Relaxed structures: Pnnm OsSb2(010) on Fd-3m Si(111)

2 cells of OsSb2(010) on 3 of Si(111), with [101] along [1-21]; the film is strained by +3.1% and −3.2% in the plane and +0.6% along its normal. The learned potential PET-MAD placed the film on the substrate, for up to three pairs of terminations. DFT then relaxed up to 6 Å on each side of the interface, with the rest of the substrate held and the rest of the film rigid, and the same atoms of each slab alone.

The interface (3 H, 14 Os, 28 Sb and 48 Si atoms), relaxed in r2SCAN+rVV10:
93
Lattice="0 6.6516 0 -5.7604 -3.3258 0 0 0 64" pbc="T T F"
H -3.829 0.006 7.75
H -5.749 3.332 7.75
H -1.909 3.332 7.75
Si -3.832 0.004 9.244
Si -5.752 3.33 9.244
Si -1.911 3.33 9.244
Si -5.753 1.111 10
Si -1.913 1.111 10
Si -3.833 4.437 10
Si -5.751 1.112 12.349
Si -1.911 1.112 12.349
Si -3.831 4.438 12.349
Si -5.751 -1.106 13.129
Si -3.831 2.22 13.129
Si -1.911 5.546 13.129
Si -1.92 -1.109 15.475
Si -3.84 2.217 15.475
Si 0 2.217 15.475
Si -3.84 0 16.259
Si 0 0 16.259
Si -1.92 3.326 16.259
Si -3.84 0 18.611
Si 0 0 18.611
Si -1.92 3.326 18.611
Si -3.84 -2.217 19.395
Si -1.92 1.109 19.395
Si 0 4.434 19.395
Si -3.84 -2.217 21.747
Si -1.92 1.109 21.747
Si 0 4.434 21.747
Si -1.92 -1.109 22.53
Si -3.84 2.217 22.53
Si 0 2.217 22.53
Si -1.92 -1.109 24.882
Si -3.84 2.217 24.882
Si 0 2.217 24.882
Si -3.84 0 25.666
Si 0 0 25.666
Si -1.92 3.326 25.666
Si -3.878 -0.006 28.026
Si -1.879 3.359 28.016
Si -0.006 6.639 28.021
Si -1.952 1.127 28.703
Si -3.831 4.399 28.769
Si -5.738 1.142 28.946
Si -1.995 1.186 31.011
Si -3.778 4.331 31.109
Si -5.616 1.204 31.41
Si -5.733 -1.166 31.658
Si -1.948 -1.03 31.782
Si -3.615 2.297 32.377
Sb -2.959 -0.402 34.101
Sb -0.383 1.647 34.112
Os -2.872 2.09 34.806
Os -5.25 0.589 35.02
Sb -5.032 3.042 35.832
Sb -1.966 4.418 35.9
Sb -4.966 -0.359 37.337
Sb -2.172 1.282 37.278
Os -5.567 -2.759 38.249
Os -2.618 -1.159 38.263
Sb -3.178 3.11 39.221
Sb -0.298 4.773 39.221
Sb -3.179 -0.213 40.667
Sb -0.299 1.45 40.667
Os -5.54 0.539 41.63
Os -2.659 2.202 41.63
Sb -5.017 2.956 42.588
Sb -2.137 4.619 42.588
Sb -5.015 -0.373 44.038
Sb -2.134 1.29 44.038
Os -5.537 -2.791 44.999
Os -2.657 -1.128 44.999
Sb -3.178 3.11 45.963
Sb -0.298 4.773 45.963
Sb -3.179 -0.213 47.409
Sb -0.299 1.45 47.409
Os -5.54 0.539 48.372
Os -2.659 2.202 48.372
Sb -5.017 2.956 49.33
Sb -2.137 4.619 49.33
Sb -5.015 -0.373 50.78
Sb -2.134 1.29 50.78
Os -5.548 -2.78 51.752
Os -2.668 -1.117 51.752
Sb -3.189 3.116 52.688
Sb -0.309 4.779 52.688
Sb -3.177 -0.234 54.246
Sb -0.297 1.429 54.246
Os -5.587 0.616 55.006
Os -2.707 2.279 55.006
Sb -4.993 2.922 56.282
Sb -2.113 4.585 56.282

The strained slab of Pnnm OsSb2(010) alone (14 Os and 28 Sb atoms), relaxed in r2SCAN+rVV10:
42
Lattice="0 6.6516 0 -5.7604 -3.3258 0 0 0 35.84" pbc="T T F"
Sb -3.22 -0.207 6.711
Sb -0.34 1.456 6.712
Os -5.52 0.449 7.925
Os -2.64 2.112 7.926
Sb -5.035 2.935 8.72
Sb -2.155 4.598 8.72
Sb -5.031 -0.399 10.233
Sb -2.151 1.264 10.233
Os -5.557 -2.814 11.173
Os -2.677 -1.151 11.173
Sb -3.205 3.091 12.143
Sb -0.325 4.754 12.143
Sb -3.207 -0.232 13.59
Sb -0.326 1.431 13.59
Os -5.567 0.52 14.552
Os -2.686 2.183 14.552
Sb -5.044 2.937 15.51
Sb -2.164 4.6 15.51
Sb -5.042 -0.392 16.96
Sb -2.162 1.271 16.96
Os -5.565 -2.809 17.921
Os -2.684 -1.147 17.921
Sb -3.205 3.091 18.885
Sb -0.325 4.754 18.885
Sb -3.207 -0.232 20.331
Sb -0.326 1.431 20.331
Os -5.567 0.52 21.294
Os -2.686 2.183 21.294
Sb -5.044 2.937 22.252
Sb -2.164 4.6 22.252
Sb -5.042 -0.392 23.702
Sb -2.162 1.271 23.702
Os -5.575 -2.799 24.674
Os -2.695 -1.136 24.674
Sb -3.217 3.097 25.61
Sb -0.336 4.76 25.61
Sb -3.204 -0.253 27.168
Sb -0.324 1.41 27.168
Os -5.614 0.597 27.928
Os -2.734 2.26 27.928
Sb -5.02 2.903 29.204
Sb -2.14 4.566 29.204
